Relaxed point defects in CoNi7Si8 (P-1)

Each is one defect in a periodic cell, named by the atoms that it adds and removes. Nearby atoms may have rearranged, and its site needn't be the most stable one. Unless it was free, the lattice is the bulk crystal's, which may come from another functional.

One Co vacancy (Co3Ni28Si32), relaxed in r2SCAN:
63
Lattice="-4.1197 3.7971 6.6089 8.2423 -7.5958 -0.0011 2.8057 11.3331 6.6082" pbc="T T T"
Si 6.494 -4.746 2.472
Ni 3.374 -3.048 2.465
Si 6.816 -1.516 2.474
Si 2.347 -0.929 2.481
Ni 4.603 -0.724 2.497
Si 2.707 2.262 2.498
Ni 0.497 3.096 2.476
Ni 7.122 -3.119 4.114
Si 4.893 -2.337 4.141
Ni 2.99 0.666 4.117
Si 5.257 0.922 4.11
Si 0.725 1.5 4.087
Co 4.232 3.012 4.133
Si 1.13 4.684 4.143
Ni 8.347 -0.783 4.158
Ni -0.759 0.734 5.699
Si 2.695 2.251 5.745
Si 6.805 -1.56 5.792
Si 2.371 -0.93 5.786
Ni 4.618 -0.709 5.761
Ni 6.843 0.712 5.785
Si 10.311 2.211 5.768
Si -1.781 2.873 5.758
Si 5.814 2.863 5.755
Ni 8.072 3.049 5.781
Ni 0.478 3.084 5.781
Ni 2.718 4.514 5.793
Si 6.173 5.998 5.779
Si 1.713 6.652 5.798
Ni 3.962 6.847 5.776
Ni 3.367 -3.065 5.87
Ni 2.992 0.678 7.43
Si 5.24 0.895 7.415
Si 0.776 1.508 7.418
Ni 4.224 3.018 7.414
Ni 0.098 6.821 7.422
Ni 7.687 6.789 7.417
Si 4.601 8.443 7.406
Si 0.144 9.086 7.439
Ni 3.581 10.577 7.437
Ni 6.465 4.443 7.451
Ni -1.129 4.47 7.452
Si 1.133 4.674 7.453
Si -3.369 5.31 7.468
Si 4.234 5.282 7.46
Ni 2.336 8.253 7.467
Si 8.746 4.623 7.559
Si 5.792 2.849 9.086
Co 2.703 4.517 9.078
Si 6.175 6.036 9.104
Si 1.682 6.618 9.098
Ni 3.951 6.87 9.085
Ni -1.417 8.322 9.072
Si 2.049 9.966 9.087
Ni -0.18 10.637 9.108
Ni 6.448 4.433 10.727
Si 4.208 5.277 10.714
Co 7.706 6.766 10.735
Ni 2.343 8.256 10.697
Si 0.135 9.041 10.736
Ni 3.585 10.567 10.75
Si 0.472 12.254 10.651
Si 4.61 8.432 10.765
